Relaxed surfaces of MoMn7As4 (P4mm)

Miller indices refer to the conventional cell with roughly a = 5.3 Å, c = 6.3 Å. A slab's termination, or an adsorbate's site, needn't be the most stable one. Unless it was free, the lattice is the bulk crystal's, which may come from another functional.

A (001) slab (8 As, 14 Mn and 2 Mo atoms, net moment 0.5 μB), relaxed in RPBE with the first 12 atoms held:
24
Lattice="5.2598 0 0 0 5.2598 0 0 0 25.0111" pbc="T T F"
As 2.63 0 6.233
As 0 2.63 6.233
Mn 2.63 2.63 6.247
Mo 0 0 6.305
Mn 1.299 1.299 8.106
Mn 3.961 1.299 8.106
Mn 1.299 3.961 8.106
Mn 3.961 3.961 8.106
As 0 0 9.802
As 2.63 2.63 9.781
Mn 2.63 0 10.214
Mn 0 2.63 10.214
Mn 2.63 2.63 12.314
Mo 0 0 12.395
As 2.63 0 12.719
As 0 2.63 12.719
Mn 1.296 1.296 14.405
Mn 3.963 1.296 14.405
Mn 1.296 3.963 14.405
Mn 3.963 3.963 14.405
As 2.63 2.63 16.148
As 0 0 16.301
Mn 2.63 0 16.261
Mn 0 2.63 16.261

A (001) slab with H added as an adsorbate (16 As, 1 H, 28 Mn and 4 Mo atoms, net moment 1.1 μB), relaxed in RPBE with the first 24 atoms held:
49
Lattice="5.2598 5.2598 0 -5.2598 5.2598 0 0 0 25.0111" pbc="T T F"
As 0 0 6.221
As 0 5.26 6.221
Mn 0 2.63 6.26
Mn -2.63 5.26 6.26
Mn 2.63 5.26 6.26
Mn 0 7.89 6.26
As -2.63 2.63 6.375
As 2.63 2.63 6.375
Mn -1.296 1.296 8.115
Mn 1.296 1.296 8.115
Mn -3.964 3.964 8.115
Mn -1.296 3.964 8.115
Mn 1.296 3.964 8.115
Mn 3.964 3.964 8.115
Mn -1.296 6.555 8.115
Mn 1.296 6.555 8.115
As 0 2.63 9.789
As -2.63 5.26 9.789
As 2.63 5.26 9.789
As 0 7.89 9.789
Mo 0 0 10.149
Mo 0 5.26 10.149
Mn -2.63 2.63 10.214
Mn 2.63 2.63 10.214
Mn 0 2.614 12.319
Mn -2.634 5.248 12.318
Mn 2.634 5.248 12.318
Mn 0 7.882 12.318
As 0 5.247 12.699
As -2.63 7.879 12.739
As 2.63 7.879 12.739
As 0 10.507 12.726
Mn -1.295 3.952 14.402
Mn 1.295 3.952 14.402
Mn -1.295 6.543 14.401
Mn 1.295 6.543 14.401
Mn -3.952 6.556 14.403
Mn 3.952 6.556 14.403
Mn -1.308 9.199 14.404
Mn 1.308 9.199 14.404
Mo 0 5.248 16.227
As 0 2.616 16.253
As -2.632 5.248 16.253
As 2.632 5.248 16.253
Mn -2.63 7.877 16.269
As 0 7.88 16.253
Mn 2.63 7.877 16.269
Mo 0 10.508 16.292
H 0 10.508 18.028

A (001) slab (16 As, 28 Mn and 4 Mo atoms, net moment 0.9 μB), relaxed in RPBE with the first 24 atoms held:
48
Lattice="5.2598 5.2598 0 -5.2598 5.2598 0 0 0 25.0111" pbc="T T F"
As 0 0 6.221
As 0 5.26 6.221
Mn 0 2.63 6.26
Mn -2.63 5.26 6.26
Mn 2.63 5.26 6.26
Mn 0 7.89 6.26
As -2.63 2.63 6.375
As 2.63 2.63 6.375
Mn -1.296 1.296 8.115
Mn 1.296 1.296 8.115
Mn -3.964 3.964 8.115
Mn -1.296 3.964 8.115
Mn 1.296 3.964 8.115
Mn 3.964 3.964 8.115
Mn -1.296 6.555 8.115
Mn 1.296 6.555 8.115
As 0 2.63 9.789
As -2.63 5.26 9.789
As 2.63 5.26 9.789
As 0 7.89 9.789
Mo 0 0 10.149
Mo 0 5.26 10.149
Mn -2.63 2.63 10.214
Mn 2.63 2.63 10.214
Mn 0 2.627 12.322
Mn -2.63 5.257 12.322
Mn 2.63 5.257 12.322
Mn 0 7.887 12.322
As 0 5.257 12.705
As -2.63 7.887 12.749
As 2.63 7.887 12.749
As 0 10.517 12.705
Mn -1.295 3.961 14.416
Mn 1.295 3.961 14.416
Mn -3.964 6.552 14.417
Mn -1.296 6.552 14.416
Mn 1.296 6.552 14.416
Mn 3.964 6.552 14.417
Mn -1.296 9.221 14.417
Mn 1.296 9.221 14.417
Mo 0 5.257 16.22
Mo 0 10.517 16.219
As 0 2.627 16.289
As -2.63 5.256 16.289
As 2.63 5.256 16.289
Mn -2.63 7.886 16.273
As 0 7.886 16.289
Mn 2.63 7.886 16.273

A (001) slab with N added as an adsorbate (16 As, 28 Mn, 4 Mo and 1 N atoms, net moment 1 μB), relaxed in RPBE with the first 24 atoms held:
49
Lattice="5.2598 5.2598 0 -5.2598 5.2598 0 0 0 25.0111" pbc="T T F"
Mn -2.63 2.63 6.247
As 0 2.63 6.233
Mn 2.63 2.63 6.247
As -2.63 5.26 6.233
As 2.63 5.26 6.233
As 0 7.89 6.233
Mo 0 0 6.305
Mo 0 5.26 6.305
Mn -1.299 1.299 8.106
Mn 1.299 1.299 8.106
Mn -3.961 3.961 8.106
Mn -1.299 3.961 8.106
Mn 1.299 3.961 8.106
Mn 3.961 3.961 8.106
Mn -1.299 6.558 8.106
Mn 1.299 6.558 8.106
As 0 0 9.802
As -2.63 2.63 9.781
As 2.63 2.63 9.781
As 0 5.26 9.802
Mn 0 2.63 10.214
Mn -2.63 5.26 10.214
Mn 2.63 5.26 10.214
Mn 0 7.89 10.214
Mn -2.631 7.886 12.302
Mn 2.631 7.886 12.302
Mo 0 0 12.386
Mo 0 5.255 12.386
As 0 2.627 12.718
As -2.63 5.256 12.727
As 2.63 5.256 12.727
As 0 7.887 12.717
Mn -1.296 1.305 14.4
Mn 1.296 1.305 14.4
Mn -1.296 3.947 14.4
Mn 1.296 3.947 14.4
Mn -1.299 6.555 14.395
Mn 1.299 6.555 14.395
Mn -1.299 9.218 14.395
Mn 1.299 9.218 14.395
As -2.614 2.626 16.128
As 2.614 2.626 16.128
As 0 0.02 16.217
As 0 5.231 16.216
Mn 0 7.885 16.226
Mn -2.63 5.256 16.253
Mn 2.63 5.256 16.253
Mn 0 2.626 16.528
N 0 2.627 18.074

A (001) slab with N added as an adsorbate (16 As, 28 Mn, 4 Mo and 1 N atoms, net moment 3.1 μB), relaxed in RPBE with the first 24 atoms held:
49
Lattice="5.2598 5.2598 0 -5.2598 5.2598 0 0 0 25.0111" pbc="T T F"
As 0 0 6.221
As 0 5.26 6.221
Mn 0 2.63 6.26
Mn -2.63 5.26 6.26
Mn 2.63 5.26 6.26
Mn 0 7.89 6.26
As -2.63 2.63 6.375
As 2.63 2.63 6.375
Mn -1.296 1.296 8.115
Mn 1.296 1.296 8.115
Mn -3.964 3.964 8.115
Mn -1.296 3.964 8.115
Mn 1.296 3.964 8.115
Mn 3.964 3.964 8.115
Mn -1.296 6.555 8.115
Mn 1.296 6.555 8.115
As 0 2.63 9.789
As -2.63 5.26 9.789
As 2.63 5.26 9.789
As 0 7.89 9.789
Mo 0 0 10.149
Mo 0 5.26 10.149
Mn -2.63 2.63 10.214
Mn 2.63 2.63 10.214
Mn 0 2.63 12.319
Mn -2.629 5.259 12.319
Mn 2.631 5.261 12.319
Mn 0.002 7.89 12.319
As -2.63 2.63 12.743
As 2.631 2.63 12.746
As -5.258 5.26 12.708
As 0.002 5.26 12.708
Mn -1.292 1.293 14.406
Mn 1.302 1.301 14.42
Mn -3.966 3.967 14.407
Mn -1.292 3.967 14.406
Mn 1.302 3.959 14.42
Mn 3.96 3.96 14.418
Mn -1.3 6.56 14.418
Mn 1.293 6.553 14.407
Mo 0.001 0.001 16.209
Mn -2.629 2.63 16.225
As 0.026 2.63 16.245
As 2.631 5.234 16.246
As -2.629 5.286 16.246
Mo 0.001 5.259 16.209
As -0.025 7.89 16.247
Mn -2.628 7.89 16.592
N 2.63 2.63 18.14

A (001) slab (16 As, 28 Mn and 4 Mo atoms, net moment 0.8 μB), relaxed in RPBE with the first 24 atoms held:
48
Lattice="5.2598 5.2598 0 -5.2598 5.2598 0 0 0 25.0111" pbc="T T F"
Mn -2.63 2.63 6.247
As 0 2.63 6.233
Mn 2.63 2.63 6.247
As -2.63 5.26 6.233
As 2.63 5.26 6.233
As 0 7.89 6.233
Mo 0 0 6.305
Mo 0 5.26 6.305
Mn -1.299 1.299 8.106
Mn 1.299 1.299 8.106
Mn -3.961 3.961 8.106
Mn -1.299 3.961 8.106
Mn 1.299 3.961 8.106
Mn 3.961 3.961 8.106
Mn -1.299 6.558 8.106
Mn 1.299 6.558 8.106
As 0 0 9.802
As -2.63 2.63 9.781
As 2.63 2.63 9.781
As 0 5.26 9.802
Mn 0 2.63 10.214
Mn -2.63 5.26 10.214
Mn 2.63 5.26 10.214
Mn 0 7.89 10.214
Mn -2.629 7.888 12.318
Mn 2.629 7.888 12.318
Mo 0 5.258 12.399
Mo 0 10.518 12.399
As 0 2.628 12.722
As -2.63 5.258 12.721
As 2.63 5.258 12.721
As 0 7.888 12.721
Mn -1.295 3.962 14.408
Mn 1.295 3.962 14.408
Mn -3.964 6.554 14.407
Mn -1.296 6.554 14.407
Mn 1.296 6.554 14.407
Mn 3.964 6.554 14.407
Mn -1.295 9.222 14.408
Mn 1.295 9.222 14.408
As -2.629 2.629 16.149
As 2.629 2.629 16.149
As 0 -0.001 16.312
Mn 0 2.628 16.264
Mn -2.63 5.258 16.264
As 0 5.258 16.313
Mn 2.63 5.258 16.264
Mn 0 7.888 16.265
